Relaxed surfaces of GdFeNi4 (Cmmm)

Miller indices refer to the conventional cell with roughly a = 4.9 Å, b = 8.5 Å, c = 4.0 Å. A slab's termination, or an adsorbate's site, needn't be the most stable one. Unless it was free, the lattice is the bulk crystal's, which may come from another functional.

A (110) slab (2 Fe, 2 Gd and 8 Ni atoms, net moment 5.5 μB), relaxed in RPBE with the first 6 atoms held:
12
Lattice="4.029 0 0 0 4.9443 0 0 0 22.6415" pbc="T T F"
Ni 0 0.022 6.621
Fe 2.015 1.333 7.121
Ni 2.015 3.849 7.294
Ni 0 2.527 7.696
Gd 0 0 9.336
Ni 2.015 2.472 9.336
Ni 0 2.442 10.842
Fe 2.015 3.619 11.53
Ni 2.015 1.177 11.556
Ni 0 4.815 12.246
Gd 0 2.312 13.621
Ni 2.015 4.723 13.618

A (110) slab with H added as an adsorbate (4 Fe, 4 Gd, 1 H and 16 Ni atoms, net moment 10.9 μB), relaxed in RPBE with the first 12 atoms held:
25
Lattice="4.029 4.9443 0 -4.029 4.9443 0 0 0 22.6415" pbc="T T F"
Ni 0 0.022 6.621
Ni 0 4.966 6.621
Fe -2.015 6.277 7.121
Fe 2.015 6.277 7.121
Ni -2.015 3.849 7.294
Ni 2.015 3.849 7.294
Ni 0 2.527 7.696
Ni 0 7.471 7.696
Gd 0 0 9.336
Ni -2.015 2.472 9.336
Ni 2.015 2.472 9.336
Gd 0 4.944 9.336
Ni -0.006 2.444 10.848
Ni 0.006 7.388 10.848
Fe -2.014 3.626 11.524
Fe 2.015 3.635 11.477
Ni -2.014 6.143 11.574
Ni 2.015 6.125 11.628
Ni -0.002 4.836 12.223
Ni 0.002 9.78 12.223
Gd 0.055 2.368 13.643
Ni 2.015 4.613 13.644
Ni -2.014 4.715 13.598
Gd -0.056 7.313 13.643
H 2.014 3.43 14.757

A (110) slab with H added as an adsorbate (4 Fe, 4 Gd, 1 H and 16 Ni atoms, net moment 11.1 μB), relaxed in RPBE with the first 12 atoms held:
25
Lattice="4.029 4.9443 0 -4.029 4.9443 0 0 0 22.6415" pbc="T T F"
Ni 0 0.022 6.621
Ni 0 4.966 6.621
Fe -2.015 6.277 7.121
Fe 2.015 6.277 7.121
Ni -2.015 3.849 7.294
Ni 2.015 3.849 7.294
Ni 0 2.527 7.696
Ni 0 7.471 7.696
Gd 0 0 9.336
Ni -2.015 2.472 9.336
Ni 2.015 2.472 9.336
Gd 0 4.944 9.336
Ni 0.005 2.441 10.84
Ni -0.005 7.386 10.84
Fe -2.015 3.613 11.529
Ni -2.015 6.126 11.549
Ni 2.015 6.105 11.479
Fe 2.014 3.615 11.601
Ni 0.002 4.806 12.215
Ni -0.003 9.75 12.215
Gd -0.09 2.262 13.65
Ni -2.015 4.768 13.588
Gd 0.091 7.206 13.65
Ni 2.014 4.955 13.656
H 2.015 6.165 14.765

A (110) slab with O added as an adsorbate (4 Fe, 4 Gd, 16 Ni and 1 O atoms, net moment 10.3 μB), relaxed in RPBE with the first 12 atoms held:
25
Lattice="4.029 4.9443 0 -4.029 4.9443 0 0 0 22.6415" pbc="T T F"
Ni 0 0.022 6.621
Ni 0 4.966 6.621
Fe -2.015 6.277 7.121
Fe 2.015 6.277 7.121
Ni -2.015 3.849 7.294
Ni 2.015 3.849 7.294
Ni 0 2.527 7.696
Ni 0 7.471 7.696
Gd 0 0 9.336
Ni -2.015 2.472 9.336
Ni 2.015 2.472 9.336
Gd 0 4.944 9.336
Ni -0.004 2.428 10.877
Ni 0.005 7.373 10.878
Fe -2.014 3.613 11.533
Fe 2.015 3.642 11.458
Ni -2.014 6.131 11.558
Ni 2.015 6.125 11.61
Ni -0.005 4.864 12.215
Ni 0.005 9.808 12.214
Ni -2.014 4.673 13.582
Ni 2.015 4.66 13.614
Gd 0.149 2.375 13.779
Gd -0.147 7.319 13.78
O 2.015 3.041 14.717

A (110) slab with O added as an adsorbate (4 Fe, 4 Gd, 16 Ni and 1 O atoms, net moment 10.1 μB), relaxed in RPBE with the first 12 atoms held:
25
Lattice="4.029 4.9443 0 -4.029 4.9443 0 0 0 22.6415" pbc="T T F"
Ni 0 0.022 6.621
Ni 0 4.966 6.621
Fe -2.015 6.277 7.121
Fe 2.015 6.277 7.121
Ni -2.015 3.849 7.294
Ni 2.015 3.849 7.294
Ni 0 2.527 7.696
Ni 0 7.471 7.696
Gd 0 0 9.336
Ni -2.015 2.472 9.336
Ni 2.015 2.472 9.336
Gd 0 4.944 9.336
Ni 0 2.445 10.864
Ni -0.002 7.389 10.864
Fe -2.016 3.628 11.518
Ni -2.016 6.129 11.517
Ni 2.014 6.092 11.463
Fe 2.013 3.614 11.621
Ni -0.008 4.835 12.201
Ni 0.004 9.779 12.203
Ni -2.016 4.884 13.561
Ni 2.012 4.878 13.653
Gd -0.173 2.314 13.762
Gd 0.165 7.255 13.763
O 2.011 6.545 14.693
